Relaxed crystal structures

LaB3O6 (Pca21), relaxed in r2SCAN:
{"group": "Pca2_1", "cell": {"a": 18.5, "b": 4.489, "c": 4.307}, "sites": [["La", "4a", 0.158, 0.6938, 0.38], ["B", "4a", 0.0734, 0.1753, 0.8661], ["B", "4a", 0.9983, 0.6778, 0.8402], ["B", "4a", 0.2129, 0.1417, 0.8809], ["O", "4a", 0.144, 0.2643, 0.7561], ["O", "4a", 0.0598, 0.8637, 0.7946], ["O", "4a", 0.068, 0.2336, 0.1993], ["O", "4a", 0.9833, 0.6268, 0.1957], ["O", "4a", 0.2247, 0.2502, 0.198], ["O", "4a", 0.2093, 0.822, 0.8748]]}

LaCuO2 (R-3m), relaxed in r2SCAN:
{"group": "R-3m", "cell": {"a": 3.853, "c": 16.889}, "sites": [["Cu", "3a", 0, 0, 0], ["La", "3b", 0, 0, 0.5], ["O", "6c", 0, 0, 0.1063]]}

LaCuO2 (R-3m), relaxed in HSEsol:
{"group": "R-3m", "cell": {"a": 3.809, "c": 16.83}, "sites": [["Cu", "3a", 0, 0, 0], ["La", "3b", 0, 0, 0.5], ["O", "6c", 0, 0, 0.1062]]}

La2HgO4 (P-3m1), relaxed in r2SCAN:
{"group": "P-3m1", "cell": {"a": 3.957, "c": 9.68}, "sites": [["La", "2d", "1/3", "2/3", 0.1602], ["Hg", "1b", 0, 0, 0.5], ["O", "2d", "1/3", "2/3", 0.9106], ["O", "2c", 0, 0, 0.2971]]}

LaCuO2 (Pnma), relaxed in r2SCAN:
{"group": "Pnma", "cell": {"a": 10.248, "b": 3.842, "c": 6.612}, "sites": [["La", "4c", 0.1535, 0.25, 0.0932], ["Cu", "4c", 0.0799, 0.25, 0.6059], ["O", "4c", 0.2226, 0.25, 0.4414], ["O", "4c", 0.4803, 0.25, 0.6688]]}
